Relaxed crystal structures

GaB2 (P6/mmm), relaxed in r2SCAN:
{"group": "P6/mmm", "cell": {"a": 3.056, "c": 3.472}, "sites": [["Ga", "1a", 0, 0, 0], ["B", "2d", "1/3", "2/3", 0.5]]}
